Relaxed structures from a DFT study of the Si vacancy at the Si core of the basal 90° Shockley partial in SiC (P63mc)

They can include metastable forms and reference structures, such as a clean host or a free molecule. Learned potentials proposed many of the starting structures, and made any amorphous part.

The defect in the dipole's cell (C448Si447, charge +1, net moment 1 μB), relaxed in r2SCAN:
895
Lattice="19.5527 -20.1928 -1.5565 17.7566 20.1928 1.5522 0 0 12.3107" pbc="T T T"
Si 8.974 -2.383 -0.185
C 8.889 -5.499 -0.064
C 17.551 -17.966 -0.02
Si 19.352 -17.344 -0.013
C 19.442 -15.452 -0.013
Si 15.931 -14.792 -0.013
Si 21.235 -14.827 -0.013
C 15.967 -12.903 -0.013
C 21.278 -12.925 -0.014
Si 14.208 -12.263 -0.014
Si 19.508 -12.29 -0.013
Si 24.85 -12.316 -0.019
C 14.205 -10.394 -0.015
C 19.519 -10.398 -0.012
C 24.863 -10.405 -0.013
Si 12.43 -9.781 -0.017
Si 17.742 -9.765 -0.012
Si 23.083 -9.761 -0.011
Si 28.431 -9.768 -0.015
C 12.413 -7.909 -0.021
C 17.722 -7.872 -0.01
C 23.077 -7.849 -0.007
C 28.437 -7.837 -0.009
Si 8.882 -7.346 -0.038
Si 14.173 -7.277 -0.013
Si 19.492 -7.243 -0.007
Si 24.859 -7.205 -0.006
Si 30.226 -7.208 -0.011
C 14.134 -5.401 -0.007
C 19.443 -5.352 -0.003
C 24.837 -5.291 -0.001
C 30.244 -5.284 -0.01
Si 10.645 -4.882 -0.019
Si 5.403 -4.81 -0.022
Si 15.88 -4.746 -0.003
Si 21.209 -4.711 -0.002
Si 32.062 -4.689 -0.009
Si 26.626 -4.62 0.011
C 10.654 -3.052 -0.007
C 5.482 -2.924 -0.019
C 15.783 -2.855 0.007
C 21.106 -2.816 0
C 32.127 -2.777 -0.011
C 26.593 -2.679 0.035
Si 13.996 -2.252 0.007
Si 3.78 -2.238 0.01
Si 19.286 -2.203 0.004
Si 24.721 -2.138 0.016
Si 30.331 -2.124 -0.013
C 13.798 -0.365 0.032
C 19.096 -0.317 0.01
C 24.546 -0.25 0.031
C 35.976 -0.304 -0.007
C 4.043 -0.346 0.07
Si 5.925 0.243 0.123
Si 12 0.229 0.074
Si 9.409 0.205 1.203
C 8.068 -3.024 1.362
C 8.97 2.095 1.413
C 20.214 -17.982 1.529
Si 22.028 -17.365 1.534
C 22.11 -15.469 1.528
C 16.794 -15.434 1.523
Si 23.914 -14.856 1.521
Si 18.576 -14.809 1.524
C 13.327 -12.872 1.524
C 18.618 -12.914 1.525
C 23.949 -12.944 1.521
Si 16.855 -12.278 1.525
Si 22.175 -12.3 1.525
C 11.55 -10.4 1.522
C 16.859 -10.396 1.525
C 22.189 -10.399 1.527
C 27.538 -10.415 1.523
Si 9.773 -9.797 1.518
Si 15.086 -9.769 1.525
Si 20.408 -9.765 1.528
Si 25.758 -9.762 1.526
C 9.765 -7.935 1.508
C 15.065 -7.888 1.525
C 20.392 -7.864 1.532
C 25.758 -7.839 1.532
Si 11.531 -7.317 1.524
Si 16.827 -7.254 1.53
Si 22.169 -7.231 1.533
Si 27.542 -7.193 1.532
C 6.253 -5.452 1.514
C 11.511 -5.458 1.53
C 16.778 -5.369 1.535
C 22.126 -5.334 1.537
C 27.54 -5.269 1.541
Si 8.027 -4.872 1.456
Si 13.245 -4.782 1.531
Si 18.534 -4.727 1.537
Si 23.9 -4.684 1.536
Si 29.346 -4.635 1.534
C 2.876 -2.87 1.54
C 13.173 -2.893 1.545
C 18.427 -2.834 1.542
C 23.807 -2.785 1.536
C 29.377 -2.707 1.534
Si 6.367 -2.357 1.526
Si 11.399 -2.308 1.528
Si 16.623 -2.217 1.547
Si 21.972 -2.186 1.538
Si 33.087 -2.174 1.528
C 1.325 -0.318 1.548
C 21.776 -0.3 1.531
C 33.312 -0.28 1.502
Si 19.949 0.325 1.541
Si 35.129 0.337 1.524
Si 29.673 0.457 1.5
C 3.341 2.192 1.549
C 19.763 2.216 1.545
C 30.038 2.318 1.544
Si 5.175 2.793 1.544
Si 10.758 2.756 1.517
Si 16.171 2.819 1.55
Si 21.507 2.859 1.545
Si 31.826 2.901 1.54
C 5.243 4.694 1.535
C 10.691 4.657 1.532
C 16.079 4.71 1.545
C 21.417 4.743 1.544
C 31.91 4.785 1.537
Si 7.054 5.303 1.509
Si 12.475 5.313 1.541
Si 17.849 5.353 1.545
Si 23.167 5.394 1.546
Si 28.434 5.475 1.54
C 7.075 7.224 1.527
C 12.446 7.224 1.542
C 17.804 7.248 1.543
C 23.129 7.275 1.542
C 28.43 7.335 1.536
Si 10.655 7.849 1.539
Si 16.017 7.868 1.544
Si 21.349 7.885 1.542
Si 26.655 7.925 1.539
C 10.657 9.768 1.542
C 16.007 9.764 1.544
C 21.332 9.763 1.541
C 26.645 9.783 1.533
Si 14.228 10.401 1.544
Si 19.559 10.395 1.543
Si 24.868 10.389 1.537
C 14.246 12.311 1.547
C 19.569 12.287 1.543
C 24.865 12.255 1.533
Si 16.035 12.93 1.546
Si 21.345 12.9 1.541
C 16.083 14.827 1.548
C 21.383 14.782 1.542
Si 17.881 15.45 1.548
Si 27.551 -2.04 1.591
C 11.161 -0.419 1.595
C 16.417 -0.331 1.564
Si 3.139 0.301 1.566
Si 14.588 0.285 1.587
Si 25.399 0.444 1.558
C 14.398 2.177 1.553
C 25.024 2.287 1.565
Si 26.718 2.972 1.595
C 26.685 4.844 1.56
C 17.984 17.348 1.554
Si 16.233 17.994 1.552
C 6.739 -0.522 1.759
C 27.666 -0.16 1.797
C 8.274 -0.525 2.471
Si 8.806 -2.355 2.905
Si 8.882 -7.333 3.043
C 8.877 -5.474 3.019
Si 10.618 -4.826 3.05
C 24.457 -0.259 3.039
C 30.68 -0.224 2.961
Si 32.475 0.368 3.026
Si 7.941 2.717 2.972
C 7.953 4.638 3.026
C 17.553 -17.965 3.057
Si 19.351 -17.342 3.064
C 19.442 -15.45 3.064
Si 15.946 -14.777 3.063
Si 21.234 -14.826 3.064
C 15.975 -12.894 3.064
C 21.277 -12.924 3.064
Si 14.21 -12.267 3.064
Si 19.508 -12.289 3.065
Si 24.852 -12.318 3.058
C 14.207 -10.397 3.064
C 19.518 -10.398 3.067
C 24.864 -10.406 3.064
Si 12.433 -9.785 3.061
Si 17.742 -9.765 3.066
Si 23.082 -9.764 3.067
Si 28.431 -9.767 3.063
C 12.42 -7.919 3.058
C 17.722 -7.873 3.069
C 23.073 -7.853 3.072
C 28.437 -7.835 3.071
Si 14.176 -7.277 3.063
Si 19.491 -7.243 3.071
Si 24.854 -7.211 3.072
Si 30.225 -7.205 3.071
C 14.137 -5.401 3.066
C 19.442 -5.352 3.076
C 24.825 -5.302 3.076
C 30.242 -5.277 3.077
Si 5.404 -4.815 3.064
Si 15.88 -4.744 3.074
Si 21.207 -4.712 3.076
Si 32.065 -4.69 3.071
Si 26.608 -4.637 3.076
C 5.488 -2.938 3.073
C 10.575 -2.932 3.058
C 15.781 -2.851 3.084
C 21.102 -2.816 3.078
C 32.137 -2.787 3.073
C 26.544 -2.717 3.082
Si 3.775 -2.248 3.08
Si 13.988 -2.246 3.089
Si 19.284 -2.202 3.08
Si 24.683 -2.146 3.072
Si 30.355 -2.097 3.059
C 13.715 -0.364 3.144
C 3.959 -0.35 3.11
C 19.092 -0.316 3.076
C 35.975 -0.302 3.069
Si 5.758 0.24 3.147
Si 0.484 0.32 3.09
Si 17.278 0.31 3.089
Si 22.605 0.353 3.058
C 6.062 2.129 3.067
C 11.672 2.12 3.088
C 17.094 2.202 3.085
C 22.395 2.238 3.082
C 32.679 2.257 3.063
Si 13.465 2.781 3.093
Si 18.849 2.839 3.081
Si 24.12 2.897 3.095
Si 34.463 2.87 3.069
Si 29.271 3.026 3.096
C 13.385 4.679 3.083
C 18.756 4.726 3.081
C 24.055 4.776 3.085
C 29.302 4.871 3.079
Si 9.76 5.275 3.066
Si 15.166 5.333 3.084
Si 20.514 5.37 3.08
Si 25.793 5.451 3.089
Si 31.07 5.451 3.078
C 9.758 7.204 3.076
C 15.127 7.237 3.083
C 20.471 7.259 3.08
C 25.775 7.316 3.079
Si 7.976 7.856 3.07
Si 13.336 7.857 3.082
Si 18.688 7.876 3.081
Si 23.999 7.907 3.078
Si 29.313 7.933 3.076
C 13.332 9.766 3.083
C 18.674 9.764 3.081
C 23.985 9.772 3.076
Si 11.551 10.415 3.082
Si 16.899 10.398 3.082
Si 22.211 10.392 3.079
C 11.563 12.342 3.086
C 16.915 12.298 3.083
C 22.215 12.272 3.079
Si 18.696 12.918 3.083
Si 23.988 12.873 3.072
Si 13.36 12.951 3.084
C 18.745 14.809 3.085
C 13.396 14.857 3.086
Si 20.531 15.428 3.083
Si 15.208 15.468 3.087
C 15.301 17.369 3.088
Si 18.897 17.979 3.093
Si 11.831 0.221 3.19
C 27.54 2.403 3.168
Si 27.805 0.58 3.503
Si 8.338 0.214 4.294
C 8.054 -3.003 4.496
Si 29.926 0.546 4.48
C 8.796 2.08 4.503
C 20.209 -17.98 4.605
Si 22.023 -17.362 4.61
C 22.109 -15.468 4.603
C 16.797 -15.434 4.602
Si 23.913 -14.854 4.597
Si 18.578 -14.809 4.604
C 13.322 -12.881 4.601
C 18.619 -12.914 4.605
C 23.949 -12.944 4.597
Si 16.856 -12.278 4.604
Si 22.174 -12.3 4.603
C 11.551 -10.4 4.599
C 16.859 -10.395 4.606
C 22.188 -10.4 4.606
C 27.537 -10.416 4.599
Si 9.774 -9.797 4.593
Si 15.085 -9.768 4.603
Si 20.408 -9.764 4.606
Si 25.758 -9.763 4.604
C 9.766 -7.937 4.581
C 15.064 -7.886 4.604
C 20.392 -7.863 4.61
C 25.757 -7.839 4.61
Si 11.53 -7.314 4.588
Si 16.827 -7.253 4.608
Si 22.169 -7.23 4.611
Si 27.54 -7.192 4.612
C 6.253 -5.458 4.596
C 11.509 -5.452 4.582
C 16.778 -5.368 4.613
C 22.126 -5.331 4.616
C 27.528 -5.258 4.622
Si 8.018 -4.863 4.555
Si 13.252 -4.793 4.605
Si 18.534 -4.725 4.615
Si 23.901 -4.682 4.617
Si 29.325 -4.612 4.608
C 2.877 -2.864 4.621
C 13.188 -2.914 4.617
C 18.429 -2.831 4.621
C 23.811 -2.776 4.623
C 29.314 -2.631 4.606
Si 11.419 -2.361 4.628
Si 6.371 -2.298 4.609
Si 16.626 -2.216 4.623
Si 21.963 -2.179 4.619
Si 33.1 -2.175 4.599
C 1.335 -0.317 4.641
C 16.433 -0.33 4.63
C 21.741 -0.294 4.598
C 33.31 -0.279 4.577
Si 14.615 0.287 4.645
Si 19.928 0.326 4.613
Si 35.123 0.338 4.601
Si 25.108 0.381 4.64
C 3.354 2.186 4.634
C 14.415 2.18 4.626
C 19.745 2.217 4.62
C 24.968 2.281 4.647
C 30.136 2.395 4.61
Si 10.69 2.682 4.601
Si 5.194 2.779 4.628
Si 16.18 2.822 4.625
Si 21.485 2.861 4.617
Si 31.883 2.943 4.609
C 10.658 4.616 4.612
C 5.25 4.683 4.615
C 16.085 4.711 4.622
C 21.408 4.746 4.618
C 31.936 4.813 4.613
C 26.661 4.857 4.639
Si 7.061 5.289 4.588
Si 12.458 5.292 4.618
Si 17.852 5.353 4.621
Si 23.152 5.41 4.613
Si 28.425 5.469 4.622
C 7.077 7.216 4.604
C 12.438 7.213 4.619
C 17.806 7.249 4.621
C 23.123 7.286 4.614
C 28.427 7.331 4.618
Si 10.653 7.849 4.615
Si 16.019 7.868 4.621
Si 21.345 7.889 4.618
Si 26.652 7.929 4.615
C 10.656 9.769 4.618
C 16.008 9.764 4.621
C 21.329 9.766 4.618
C 26.644 9.785 4.609
Si 14.229 10.403 4.62
Si 19.557 10.396 4.62
Si 24.867 10.392 4.613
C 14.246 12.312 4.621
C 19.568 12.287 4.621
C 24.866 12.26 4.61
Si 16.035 12.93 4.622
Si 21.343 12.9 4.619
C 16.084 14.827 4.623
C 21.382 14.781 4.62
Si 17.881 15.451 4.625
C 17.985 17.35 4.63
Si 16.234 17.994 4.627
Si 27.366 -2.08 4.66
C 6.589 -0.402 4.689
Si 3.163 0.297 4.667
Si 26.663 3.006 4.659
C 11.033 -0.532 4.839
C 26.847 -0.247 4.827
C 9.487 -0.552 5.513
Si 8.974 -2.383 5.97
C 17.554 -17.966 6.141
Si 19.353 -17.344 6.146
C 19.443 -15.452 6.144
Si 15.935 -14.791 6.138
Si 21.235 -14.827 6.144
C 15.967 -12.903 6.141
C 21.278 -12.925 6.143
Si 14.205 -12.269 6.139
Si 19.509 -12.289 6.143
Si 24.85 -12.317 6.136
C 14.204 -10.397 6.141
C 19.519 -10.398 6.145
C 24.863 -10.405 6.142
Si 12.431 -9.78 6.137
Si 17.743 -9.764 6.145
Si 23.082 -9.763 6.145
Si 28.432 -9.771 6.139
C 12.414 -7.908 6.135
C 17.722 -7.872 6.147
C 23.074 -7.851 6.15
C 28.439 -7.842 6.145
Si 8.882 -7.346 6.118
Si 14.174 -7.276 6.143
Si 19.492 -7.241 6.149
Si 30.23 -7.215 6.136
C 8.889 -5.499 6.091
C 14.135 -5.4 6.148
C 30.253 -5.295 6.13
Si 10.645 -4.882 6.136
Si 5.403 -4.81 6.133
Si 32.071 -4.696 6.14
C 10.654 -3.052 6.148
C 5.482 -2.923 6.137
C 32.148 -2.79 6.133
Si 30.369 -2.117 6.117
C 35.961 -0.302 6.149
C 30.66 -0.223 6.061
Si 32.483 0.372 6.108
C 11.7 2.121 6.144
C 32.691 2.257 6.144
Si 7.952 2.72 6.091
C 7.957 4.641 6.126
Si 9.761 5.278 6.146
Si 7.977 7.856 6.146
Si 24.855 -7.21 6.151
C 19.442 -5.35 6.154
C 24.827 -5.297 6.16
Si 15.881 -4.745 6.153
Si 21.207 -4.708 6.156
Si 26.613 -4.642 6.18
C 15.786 -2.853 6.162
C 21.101 -2.81 6.162
C 26.558 -2.709 6.231
Si 13.998 -2.252 6.163
Si 3.779 -2.238 6.165
Si 19.282 -2.198 6.162
Si 24.652 -2.131 6.188
C 13.802 -0.364 6.188
C 4.04 -0.346 6.226
C 19.092 -0.311 6.168
C 24.269 -0.263 6.162
Si 12.002 0.23 6.23
Si 0.469 0.322 6.167
Si 17.269 0.311 6.175
Si 22.515 0.352 6.163
C 6.093 2.138 6.184
C 17.09 2.202 6.168
C 22.357 2.244 6.16
C 27.509 2.38 6.195
Si 13.479 2.793 6.157
Si 18.846 2.838 6.165
Si 24.063 2.945 6.151
Si 34.472 2.87 6.151
Si 29.267 2.967 6.15
C 13.391 4.686 6.158
C 18.756 4.725 6.162
C 24.033 4.811 6.152
C 29.292 4.833 6.157
Si 15.17 5.335 6.159
Si 20.513 5.37 6.161
Si 31.063 5.437 6.15
Si 25.776 5.474 6.159
C 9.759 7.206 6.153
C 15.129 7.238 6.159
C 20.471 7.259 6.159
C 25.769 7.331 6.156
Si 13.337 7.856 6.157
Si 18.689 7.876 6.16
Si 23.993 7.912 6.155
Si 29.312 7.934 6.153
C 13.334 9.764 6.158
C 18.673 9.764 6.16
C 23.982 9.776 6.153
Si 11.554 10.411 6.157
Si 16.898 10.398 6.16
Si 22.209 10.394 6.157
C 11.568 12.332 6.158
C 16.914 12.298 6.161
C 22.214 12.273 6.157
Si 13.362 12.947 6.16
Si 18.695 12.919 6.161
Si 23.988 12.87 6.151
C 18.744 14.811 6.163
C 13.403 14.85 6.161
Si 20.531 15.431 6.162
Si 15.211 15.466 6.162
C 15.309 17.367 6.163
Si 18.897 17.98 6.173
Si 5.924 0.243 6.278
Si 27.186 0.568 6.446
Si 9.41 0.205 7.358
C 8.068 -3.024 7.517
Si 8.027 -4.873 7.611
Si 29.936 0.403 7.631
Si 25.095 0.56 7.624
C 8.971 2.095 7.569
C 20.212 -17.982 7.688
Si 22.027 -17.365 7.691
C 22.11 -15.47 7.684
C 16.792 -15.436 7.678
Si 23.914 -14.856 7.677
Si 18.575 -14.81 7.681
C 13.322 -12.883 7.678
C 18.617 -12.915 7.681
C 23.949 -12.945 7.677
Si 16.853 -12.281 7.68
Si 22.175 -12.3 7.681
C 11.551 -10.4 7.676
C 16.858 -10.398 7.682
C 22.189 -10.399 7.684
C 27.538 -10.417 7.678
Si 9.773 -9.797 7.674
Si 15.085 -9.77 7.68
Si 20.408 -9.764 7.684
Si 25.759 -9.764 7.681
C 9.765 -7.935 7.664
C 15.065 -7.888 7.68
C 20.393 -7.863 7.688
C 25.76 -7.841 7.687
Si 11.531 -7.317 7.679
Si 16.827 -7.253 7.686
Si 22.168 -7.229 7.689
Si 27.547 -7.204 7.688
C 6.253 -5.453 7.67
C 11.511 -5.458 7.685
C 16.779 -5.368 7.691
C 22.124 -5.332 7.695
C 27.555 -5.283 7.696
Si 13.245 -4.782 7.686
Si 18.534 -4.724 7.694
Si 23.897 -4.682 7.7
Si 29.379 -4.676 7.684
C 2.873 -2.869 7.696
C 13.173 -2.892 7.7
C 18.429 -2.83 7.703
C 23.793 -2.781 7.715
C 29.449 -2.774 7.68
Si 6.367 -2.357 7.681
Si 11.4 -2.308 7.684
Si 16.625 -2.215 7.705
Si 21.957 -2.177 7.709
Si 33.09 -2.18 7.68
Si 27.658 -2.134 7.711
C 1.319 -0.317 7.705
C 16.422 -0.329 7.725
C 21.737 -0.291 7.725
C 28.216 -0.271 7.689
C 33.289 -0.279 7.676
Si 3.136 0.301 7.722
Si 14.591 0.286 7.745
Si 19.929 0.328 7.718
Si 35.12 0.338 7.689
C 3.339 2.192 7.706
C 14.4 2.178 7.71
C 19.747 2.218 7.708
C 30.083 2.287 7.681
C 24.911 2.407 7.699
Si 5.174 2.793 7.7
Si 10.759 2.755 7.672
Si 16.173 2.819 7.708
Si 21.486 2.864 7.706
Si 31.854 2.902 7.68
Si 26.641 3.053 7.688
C 5.242 4.693 7.691
C 10.692 4.657 7.687
C 16.081 4.71 7.702
C 21.409 4.747 7.704
C 31.916 4.783 7.688
C 26.66 4.886 7.699
Si 7.054 5.303 7.664
Si 12.476 5.312 7.697
Si 17.851 5.352 7.702
Si 23.152 5.411 7.703
Si 28.426 5.476 7.687
C 7.075 7.224 7.682
C 12.447 7.223 7.697
C 17.806 7.248 7.7
C 23.124 7.287 7.698
C 28.428 7.335 7.691
Si 10.656 7.848 7.693
Si 16.018 7.867 7.699
Si 21.345 7.889 7.699
Si 26.652 7.932 7.694
C 10.658 9.767 7.696
C 16.008 9.764 7.699
C 21.329 9.766 7.697
C 26.645 9.788 7.688
Si 14.229 10.4 7.698
Si 19.557 10.397 7.698
Si 24.866 10.39 7.692
C 14.246 12.309 7.7
C 19.568 12.288 7.699
C 24.864 12.256 7.688
Si 16.035 12.929 7.7
Si 21.343 12.901 7.696
C 16.083 14.826 7.702
C 21.382 14.783 7.697
Si 17.88 15.451 7.703
C 17.983 17.349 7.709
Si 16.231 17.994 7.704
C 11.162 -0.419 7.75
C 6.739 -0.522 7.914
C 8.275 -0.525 8.626
Si 8.806 -2.355 9.06
Si 27.531 0.578 9.129
Si 7.941 2.716 9.127
C 17.545 -17.966 9.22
Si 19.348 -17.343 9.224
C 19.439 -15.452 9.221
Si 15.936 -14.788 9.216
Si 21.232 -14.826 9.221
C 15.968 -12.903 9.218
C 21.276 -12.924 9.22
Si 14.207 -12.268 9.217
Si 19.507 -12.29 9.221
Si 24.852 -12.319 9.214
C 14.207 -10.399 9.217
C 19.518 -10.398 9.223
C 24.865 -10.406 9.22
Si 12.433 -9.785 9.216
Si 17.742 -9.766 9.222
Si 23.083 -9.762 9.222
Si 28.432 -9.771 9.219
C 12.42 -7.919 9.213
C 17.722 -7.873 9.224
C 23.077 -7.85 9.226
C 28.44 -7.842 9.227
Si 8.882 -7.333 9.199
Si 14.176 -7.278 9.218
Si 19.492 -7.242 9.227
Si 24.859 -7.208 9.227
Si 30.231 -7.219 9.229
C 8.877 -5.474 9.174
C 14.137 -5.402 9.221
C 19.442 -5.351 9.232
C 24.836 -5.295 9.231
C 30.256 -5.302 9.236
Si 5.404 -4.816 9.219
Si 10.618 -4.826 9.205
Si 15.879 -4.743 9.23
Si 21.207 -4.709 9.236
Si 32.074 -4.701 9.227
Si 26.626 -4.636 9.224
C 5.487 -2.938 9.228
C 10.575 -2.932 9.213
C 15.78 -2.851 9.24
C 21.101 -2.813 9.247
C 32.154 -2.794 9.23
C 26.598 -2.698 9.214
Si 3.774 -2.248 9.235
Si 13.988 -2.245 9.245
Si 19.284 -2.201 9.245
Si 24.714 -2.122 9.22
Si 30.376 -2.144 9.231
C 35.964 -0.302 9.234
C 24.491 -0.227 9.24
C 30.65 -0.24 9.227
Si 0.48 0.32 9.249
Si 22.616 0.362 9.248
Si 32.49 0.374 9.232
C 6.062 2.129 9.223
C 11.672 2.12 9.244
C 17.096 2.203 9.247
C 22.383 2.245 9.248
C 32.674 2.255 9.227
C 27.504 2.397 9.199
Si 13.466 2.781 9.249
Si 18.851 2.84 9.247
Si 34.465 2.87 9.23
Si 29.264 2.988 9.198
C 7.953 4.638 9.182
C 13.386 4.679 9.238
C 18.758 4.727 9.243
C 29.293 4.839 9.221
Si 9.76 5.275 9.221
Si 15.167 5.332 9.241
Si 20.516 5.371 9.244
Si 31.063 5.437 9.224
Si 25.783 5.47 9.242
C 9.758 7.204 9.231
C 15.127 7.236 9.238
C 20.472 7.26 9.239
C 25.772 7.328 9.235
Si 7.977 7.855 9.225
Si 13.337 7.857 9.238
Si 18.689 7.876 9.239
Si 23.995 7.91 9.238
Si 29.312 7.934 9.229
C 13.333 9.764 9.238
C 18.673 9.764 9.237
C 23.983 9.775 9.233
Si 11.553 10.412 9.236
Si 16.898 10.398 9.238
Si 22.21 10.394 9.235
C 11.565 12.337 9.238
C 16.914 12.298 9.239
C 22.214 12.273 9.234
Si 13.361 12.947 9.238
Si 18.695 12.919 9.239
Si 23.988 12.873 9.227
C 18.743 14.81 9.241
C 13.4 14.851 9.239
Si 20.53 15.429 9.239
Si 15.209 15.467 9.241
C 15.303 17.369 9.243
Si 18.893 17.979 9.249
C 13.715 -0.364 9.3
C 3.96 -0.35 9.264
C 19.096 -0.314 9.257
Si 5.758 0.239 9.302
Si 11.831 0.221 9.345
Si 17.28 0.311 9.257
Si 24.087 2.941 9.258
C 24.043 4.808 9.253
Si 8.338 0.213 10.449
Si 9.774 -9.799 10.749
C 9.766 -7.938 10.737
Si 11.529 -7.315 10.743
C 11.509 -5.452 10.737
Si 8.018 -4.864 10.71
C 8.054 -3.003 10.651
C 27.204 -0.195 10.664
Si 29.906 0.518 10.743
C 8.796 2.08 10.658
Si 7.061 5.289 10.744
C 20.211 -17.981 10.76
Si 22.025 -17.362 10.765
C 22.109 -15.468 10.758
C 16.787 -15.437 10.757
Si 23.913 -14.854 10.752
Si 18.573 -14.811 10.759
C 13.327 -12.876 10.757
C 18.616 -12.916 10.759
C 23.949 -12.943 10.752
Si 16.852 -12.281 10.759
Si 22.174 -12.3 10.758
C 11.551 -10.401 10.754
C 16.858 -10.398 10.76
C 22.189 -10.399 10.761
C 27.538 -10.417 10.755
Si 15.085 -9.769 10.757
Si 20.409 -9.763 10.761
Si 25.759 -9.763 10.759
C 15.064 -7.887 10.759
C 20.395 -7.862 10.765
C 25.759 -7.839 10.765
Si 16.826 -7.254 10.763
Si 22.173 -7.227 10.766
Si 27.542 -7.193 10.766
C 6.254 -5.459 10.751
C 16.777 -5.369 10.768
C 22.134 -5.327 10.77
C 27.536 -5.261 10.772
Si 13.251 -4.793 10.76
Si 18.533 -4.727 10.771
Si 23.912 -4.673 10.771
Si 29.336 -4.631 10.763
C 2.877 -2.864 10.776
C 13.187 -2.914 10.772
C 18.425 -2.834 10.779
C 23.839 -2.763 10.774
C 29.347 -2.674 10.758
Si 11.418 -2.361 10.784
Si 6.371 -2.298 10.764
Si 16.624 -2.217 10.78
Si 21.986 -2.181 10.779
Si 33.094 -2.178 10.768
Si 27.467 -2.057 10.778
C 6.589 -0.402 10.843
C 1.338 -0.318 10.795
C 16.429 -0.331 10.789
C 21.802 -0.295 10.793
C 33.293 -0.28 10.772
Si 3.166 0.296 10.821
Si 14.613 0.287 10.802
Si 19.956 0.327 10.79
Si 35.12 0.337 10.775
Si 25.349 0.431 10.81
C 3.355 2.186 10.789
C 14.414 2.18 10.783
C 19.761 2.216 10.788
C 25.002 2.293 10.774
C 30.064 2.345 10.754
Si 10.689 2.682 10.756
Si 5.195 2.779 10.783
Si 16.18 2.823 10.783
Si 21.504 2.859 10.791
Si 31.855 2.922 10.761
Si 26.686 2.993 10.775
C 10.658 4.617 10.767
C 5.25 4.683 10.771
C 16.084 4.712 10.779
C 21.416 4.744 10.785
C 31.915 4.793 10.766
C 26.675 4.854 10.767
Si 12.458 5.292 10.774
Si 17.852 5.354 10.779
Si 23.16 5.408 10.79
Si 28.431 5.467 10.768
C 7.078 7.216 10.76
C 12.439 7.212 10.774
C 17.806 7.249 10.777
C 23.126 7.284 10.781
C 28.431 7.329 10.767
Si 10.654 7.849 10.771
Si 16.018 7.868 10.777
Si 21.347 7.888 10.778
Si 26.655 7.926 10.773
C 10.658 9.768 10.774
C 16.008 9.765 10.777
C 21.33 9.765 10.775
C 26.645 9.783 10.767
Si 14.229 10.402 10.777
Si 19.558 10.396 10.776
Si 24.869 10.391 10.77
C 14.245 12.312 10.779
C 19.568 12.287 10.777
C 24.866 12.259 10.765
Si 16.035 12.93 10.778
Si 21.343 12.9 10.774
C 16.083 14.828 10.781
C 21.382 14.781 10.776
Si 17.88 15.451 10.781
C 17.983 17.351 10.788
Si 16.23 17.994 10.785
C 11.032 -0.532 10.994
C 9.486 -0.552 11.668
Si 7.952 2.72 12.246
C 30.531 -0.223 12.287
Si 0.476 0.321 12.321
Si 17.271 0.31 12.329
Si 22.656 0.356 12.331
Si 32.444 0.377 12.303
C 6.094 2.138 12.339
C 11.698 2.121 12.3
C 17.093 2.202 12.324
C 22.417 2.238 12.325
C 32.653 2.256 12.304
C 27.529 2.544 12.324
Si 13.477 2.793 12.312
Si 18.852 2.838 12.322
Si 24.143 2.898 12.327
Si 34.454 2.869 12.31
Si 29.27 2.999 12.317
C 7.957 4.641 12.282
C 13.39 4.686 12.313
C 18.757 4.725 12.319
C 24.064 4.776 12.322
C 29.305 4.86 12.306
Si 9.761 5.278 12.301
Si 15.168 5.336 12.315
Si 20.515 5.369 12.319
Si 25.804 5.441 12.323
Si 31.069 5.446 12.31
C 9.759 7.206 12.308
C 15.128 7.238 12.315
C 20.471 7.258 12.316
C 25.78 7.309 12.313
Si 7.977 7.856 12.302
Si 13.337 7.856 12.312
Si 18.688 7.876 12.316
Si 24.002 7.904 12.315
Si 29.314 7.932 12.307
C 13.333 9.764 12.314
C 18.674 9.764 12.315
C 23.987 9.771 12.31
Si 11.554 10.41 12.316
Si 16.898 10.398 12.316
Si 22.213 10.391 12.312
C 11.568 12.331 12.321
C 16.914 12.299 12.317
C 22.216 12.271 12.312
Si 13.362 12.948 12.32
Si 18.696 12.919 12.316
Si 23.989 12.87 12.306
C 18.744 14.81 12.318
C 13.402 14.853 12.323
Si 20.531 15.431 12.318
Si 15.21 15.467 12.321
C 15.305 17.369 12.325
Si 18.897 17.979 12.329
